Relaxed structures from a DFT study of SiI adsorbed on Si-terminated CoSi2(111)

They can include metastable forms and reference structures, such as a clean host or a free molecule. Learned potentials proposed many of the starting structures, and made any amorphous part.

A slab (Co36ISi73), relaxed in rev-vdW-DF2 with the first 54 atoms held:
110
Lattice="11.3475 0 0 -5.6737 9.8272 0 0 0 27.5" pbc="T T F"
Si 0 2.184 6
Si 3.783 2.184 6
Si 7.565 2.184 6
Si -1.891 5.46 6
Si 1.891 5.46 6
Si 5.674 5.46 6
Si -3.782 8.735 6
Si 0 8.735 6
Si 3.783 8.735 6
Co 1.891 1.092 6.772
Co 5.674 1.092 6.772
Co 9.456 1.092 6.772
Co 0 4.368 6.772
Co 3.783 4.368 6.772
Co 7.565 4.368 6.772
Co -1.891 7.643 6.772
Co 1.891 7.643 6.772
Co 5.674 7.643 6.772
Si 0 0 7.544
Si 3.783 0 7.544
Si 7.565 0 7.544
Si -1.891 3.276 7.544
Si 1.891 3.276 7.544
Si 5.674 3.276 7.544
Si -3.783 6.552 7.544
Si 0 6.552 7.544
Si 3.783 6.552 7.544
Si 1.891 1.092 9.088
Si 5.674 1.092 9.088
Si 9.456 1.092 9.088
Si 0 4.368 9.088
Si 3.783 4.368 9.088
Si 7.565 4.368 9.088
Si -1.891 7.643 9.088
Si 1.891 7.643 9.088
Si 5.674 7.643 9.088
Co 0 0 9.861
Co 3.783 0 9.861
Co 7.565 0 9.861
Co -1.891 3.276 9.861
Co 1.891 3.276 9.861
Co 5.674 3.276 9.861
Co -3.783 6.552 9.861
Co 0 6.552 9.861
Co 3.783 6.552 9.861
Si 0 2.184 10.633
Si 3.783 2.184 10.633
Si 7.565 2.184 10.633
Si -1.891 5.46 10.633
Si 1.891 5.46 10.633
Si 5.674 5.46 10.633
Si -3.782 8.735 10.633
Si 0 8.735 10.633
Si 3.783 8.735 10.633
Si -1.868 3.262 12.187
Si 1.911 3.262 12.186
Si 5.693 3.259 12.177
Si -3.758 6.543 12.177
Si 0.019 6.526 12.199
Si 3.796 6.543 12.177
Si -5.653 9.817 12.186
Si -1.882 9.821 12.198
Si 1.923 9.823 12.199
Co 0.02 2.172 12.937
Co 5.691 5.449 12.885
Co 0.02 8.724 12.923
Co 3.801 2.187 12.958
Co 7.582 2.189 12.956
Co -1.887 5.442 12.956
Co 1.922 5.441 12.954
Co -3.776 8.717 12.958
Co 3.814 8.718 12.954
Si 1.903 1.085 13.716
Si 5.688 1.082 13.719
Si 9.474 1.085 13.713
Si 0.015 4.355 13.713
Si 3.795 4.358 13.745
Si 7.58 4.359 13.745
Si -1.876 7.635 13.719
Si 1.907 7.634 13.717
Si 5.688 7.637 13.745
Si 5.683 5.454 15.061
Si 0.01 8.729 15.222
Si 0.012 2.177 15.257
Si 3.788 2.201 15.268
Si 7.579 2.203 15.266
Si -1.901 5.438 15.266
Si 1.92 5.437 15.265
Si -3.795 8.722 15.268
Si 3.816 8.722 15.265
Co 1.902 1.085 16.021
Co 5.683 1.053 16.029
Co 9.461 1.085 16.017
Co 0.008 4.366 16.017
Co -1.853 7.654 16.028
Co 1.872 7.654 16.028
Co 3.892 4.422 16.141
Co 7.471 4.422 16.142
Co 5.681 7.521 16.141
Si 5.678 3.12 16.747
Si -1.892 3.276 16.705
Si 1.903 3.277 16.707
Si 0.005 6.545 16.692
Si -3.646 6.625 16.747
Si 3.659 6.622 16.747
Si -1.888 9.825 16.694
Si 1.899 9.825 16.692
Si 5.678 9.816 16.707
Si 5.682 5.454 17.564
I 5.678 5.455 20.053

A slab (Co36ISi73), relaxed in rev-vdW-DF2 with the first 54 atoms held:
110
Lattice="11.3475 0 0 -5.6737 9.8272 0 0 0 27.5" pbc="T T F"
Si 0 2.184 6
Si 3.783 2.184 6
Si 7.565 2.184 6
Si -1.891 5.46 6
Si 1.891 5.46 6
Si 5.674 5.46 6
Si -3.782 8.735 6
Si 0 8.735 6
Si 3.783 8.735 6
Co 1.891 1.092 6.772
Co 5.674 1.092 6.772
Co 9.456 1.092 6.772
Co 0 4.368 6.772
Co 3.783 4.368 6.772
Co 7.565 4.368 6.772
Co -1.891 7.643 6.772
Co 1.891 7.643 6.772
Co 5.674 7.643 6.772
Si 0 0 7.544
Si 3.783 0 7.544
Si 7.565 0 7.544
Si -1.891 3.276 7.544
Si 1.891 3.276 7.544
Si 5.674 3.276 7.544
Si -3.783 6.552 7.544
Si 0 6.552 7.544
Si 3.783 6.552 7.544
Si 1.891 1.092 9.088
Si 5.674 1.092 9.088
Si 9.456 1.092 9.088
Si 0 4.368 9.088
Si 3.783 4.368 9.088
Si 7.565 4.368 9.088
Si -1.891 7.643 9.088
Si 1.891 7.643 9.088
Si 5.674 7.643 9.088
Co 0 0 9.861
Co 3.783 0 9.861
Co 7.565 0 9.861
Co -1.891 3.276 9.861
Co 1.891 3.276 9.861
Co 5.674 3.276 9.861
Co -3.783 6.552 9.861
Co 0 6.552 9.861
Co 3.783 6.552 9.861
Si 0 2.184 10.633
Si 3.783 2.184 10.633
Si 7.565 2.184 10.633
Si -1.891 5.46 10.633
Si 1.891 5.46 10.633
Si 5.674 5.46 10.633
Si -3.782 8.735 10.633
Si 0 8.735 10.633
Si 3.783 8.735 10.633
Si 5.707 3.249 12.195
Si -1.855 3.256 12.19
Si 1.923 3.258 12.194
Si -3.751 6.533 12.187
Si 0.035 6.53 12.19
Si 3.815 6.531 12.186
Si -5.64 9.809 12.186
Si -1.852 9.812 12.195
Si 1.924 9.808 12.192
Co 3.81 2.168 12.942
Co 7.599 2.164 12.937
Co -1.857 5.44 12.941
Co 5.699 5.429 12.931
Co -3.743 8.728 12.932
Co 0.034 8.715 12.938
Co 3.806 8.721 12.936
Co 0.03 2.166 12.952
Co 1.921 5.442 12.952
Si 1.915 1.078 13.725
Si 5.698 1.078 13.713
Si 9.481 1.076 13.712
Si 0.023 4.355 13.714
Si 3.806 4.354 13.725
Si 7.588 4.357 13.7
Si -1.871 7.629 13.701
Si 1.917 7.63 13.713
Si 5.704 7.625 13.669
Si 3.819 8.714 15.242
Si 0.027 2.179 15.264
Si 3.799 2.174 15.259
Si 7.593 2.171 15.251
Si -1.859 5.441 15.258
Si 1.909 5.44 15.264
Si 5.695 5.45 15.253
Si -3.764 8.721 15.254
Si 0.025 8.717 15.252
Co 1.909 1.073 16.039
Co 5.69 1.082 16.017
Co 9.485 1.067 16.018
Co 0.026 4.353 16.025
Co 3.808 4.361 16.038
Co 7.584 4.357 15.998
Co -1.873 7.632 15.999
Co 1.929 7.632 16.019
Co 5.714 7.62 15.957
Si 0.035 0.003 16.746
Si 7.567 -0.001 16.664
Si -1.884 3.266 16.682
Si 1.915 3.262 16.702
Si 5.695 3.263 16.686
Si -3.758 6.536 16.703
Si 3.798 6.519 16.745
Si 0.013 6.551 16.683
Si -1.87 9.815 16.687
Si 5.033 8.014 18.246
I 7.14 6.79 19.421
